Relaxed structures: CdAlAsSe

Films of CdAlAsSe with (11-20) faces were cut to different thicknesses. Each has the bulk's composition, and bare surfaces. Indices refer to the conventional cell of the ordered crystal (R3m). The in-plane lattice was held at the bulk's, and all atoms relaxed.

CdAlAsSe (R3m), relaxed in HSE06 (VASP):
{"group": "R3m", "cell": {"a": 4.125, "c": 20.729}, "sites": [["Al", "3a", 0, 0, 0.4942], ["As", "3a", 0, 0, 0.126], ["Cd", "3a", 0, 0, 0.0001], ["Se", "3a", 0, 0, 0.611]]}

The (11-20) surface of CdAlAsSe (R3m), 4.1 Å film, relaxed in HSE06 (VASP):
8
Lattice="7.3086 0.0101 0 -2.3375 6.7515 0 0 0 15.0582" pbc="T T F"
As 3.825 2.391 6.31
Se -0.663 5.89 6.255
Al 3.575 0.177 7.238
Cd 5.982 3.506 7.205
Al 2.406 3.553 7.82
Cd 7.151 0.13 7.853
As 2.656 5.767 8.748
Se 0.506 2.514 8.803

The (11-20) surface of CdAlAsSe (R3m), 4.1 Å film, relaxed in PBEsol (GPAW):
8
Lattice="7.253 -0.0022 0 -2.3311 6.733 0 0 0 15.0582" pbc="T T F"
As 3.807 2.385 6.272
Se -0.68 5.854 6.259
Cd 5.928 3.481 7.225
Al 3.549 0.184 7.26
Cd 7.093 0.114 7.833
Al 2.383 3.55 7.798
Se 0.486 2.488 8.799
As 2.641 5.751 8.786

The (11-20) surface of CdAlAsSe (R3m), 4.1 Å film, relaxed in r2SCAN (VASP):
8
Lattice="7.3102 0.0136 0 -2.3349 6.7438 0 0 0 15.0582" pbc="T T F"
Se -0.657 5.881 6.248
As 3.83 2.393 6.314
Al 3.576 0.178 7.233
Cd 5.979 3.507 7.219
Cd 7.146 0.135 7.84
Al 2.409 3.55 7.825
As 2.663 5.765 8.744
Se 0.511 2.51 8.81

The (11-20) surface of CdAlAsSe (R3m), 6.2 Å film, relaxed in HSE06 (VASP):
12
Lattice="7.3086 0.0101 0 -2.3375 6.7515 0 0 0 17.1164" pbc="T T F"
As 3.589 2.534 6.328
Se -0.769 5.991 6.274
Cd 5.955 3.46 6.775
Al 3.6 0.221 6.967
Se 0.4 2.558 8.558
Al 2.76 3.227 8.558
As 2.701 5.772 8.558
Cd -2.097 6.667 8.558
Al 3.6 0.221 10.149
Cd 5.955 3.46 10.341
As 3.589 2.534 10.789
Se -0.769 5.991 10.842

The (11-20) surface of CdAlAsSe (R3m), 6.2 Å film, relaxed in PBEsol (GPAW):
12
Lattice="7.253 -0.0022 0 -2.3311 6.733 0 0 0 17.1164" pbc="T T F"
As 3.548 2.533 6.305
Se -0.79 5.964 6.282
Cd 5.876 3.459 6.841
Al 3.585 0.22 6.987
Se 0.38 2.529 8.558
Al 2.748 3.193 8.558
As 2.712 5.737 8.558
Cd -2.054 6.635 8.558
Al 3.585 0.22 10.13
Cd 5.876 3.459 10.276
As 3.548 2.533 10.811
Se -0.79 5.964 10.835

The (11-20) surface of CdAlAsSe (R3m), 6.2 Å film, relaxed in r2SCAN (VASP):
12
Lattice="7.3102 0.0136 0 -2.3349 6.7438 0 0 0 17.1164" pbc="T T F"
As 3.592 2.539 6.327
Se -0.762 5.982 6.27
Cd 5.948 3.462 6.798
Al 3.602 0.226 6.963
Se 0.409 2.547 8.558
Al 2.76 3.229 8.558
As 2.704 5.771 8.558
Cd -2.093 6.643 8.558
Al 3.602 0.226 10.153
Cd 5.948 3.462 10.318
As 3.592 2.539 10.789
Se -0.762 5.982 10.846

The (11-20) surface of CdAlAsSe (R3m), 8.2 Å film, relaxed in HSE06 (VASP):
16
Lattice="7.3086 0.0101 0 -2.3375 6.7515 0 0 0 19.1745" pbc="T T F"
Se -0.771 5.985 6.185
As 3.609 2.529 6.338
Cd 5.938 3.504 6.901
Al 3.517 0.241 7.071
Cd -2.22 6.705 8.309
Al 2.709 3.313 8.465
Se 0.383 2.577 8.648
As 2.629 5.816 8.613
Se -0.786 5.953 10.527
As 3.797 2.44 10.561
Al 1.54 6.689 10.709
Cd -1.051 3.33 10.866
Al 2.349 3.617 12.104
Cd 7.107 0.129 12.274
As 2.44 5.905 12.836
Se 0.398 2.609 12.989

The (11-20) surface of CdAlAsSe (R3m), 8.2 Å film, relaxed in PBEsol (GPAW):
16
Lattice="7.253 -0.0022 0 -2.3311 6.733 0 0 0 19.1745" pbc="T T F"
Se -0.797 5.956 6.202
As 3.578 2.528 6.308
Cd 5.861 3.502 6.976
Al 3.489 0.248 7.103
Cd -2.194 6.677 8.32
Al 2.696 3.291 8.455
As 2.623 5.789 8.629
Se 0.365 2.551 8.659
As 3.788 2.423 10.546
Se -0.8 5.917 10.515
Al 1.531 6.657 10.72
Cd -1.029 3.311 10.854
Al 2.323 3.615 12.072
Cd 7.027 0.136 12.199
As 2.413 5.894 12.866
Se 0.369 2.59 12.973

The (11-20) surface of CdAlAsSe (R3m), 8.2 Å film, relaxed in r2SCAN (VASP):
16
Lattice="7.3102 0.0136 0 -2.3349 6.7438 0 0 0 19.1745" pbc="T T F"
Se -0.764 5.975 6.177
As 3.613 2.537 6.342
Cd 5.932 3.508 6.93
Al 3.52 0.245 7.057
Cd -2.219 6.684 8.303
Al 2.711 3.315 8.469
As 2.63 5.816 8.606
Se 0.39 2.567 8.656
Se -0.777 5.939 10.518
As 3.798 2.444 10.569
Al 1.543 6.687 10.705
Cd -1.052 3.313 10.871
Al 2.353 3.616 12.118
Cd 7.099 0.136 12.244
As 2.445 5.908 12.832
Se 0.403 2.604 12.998
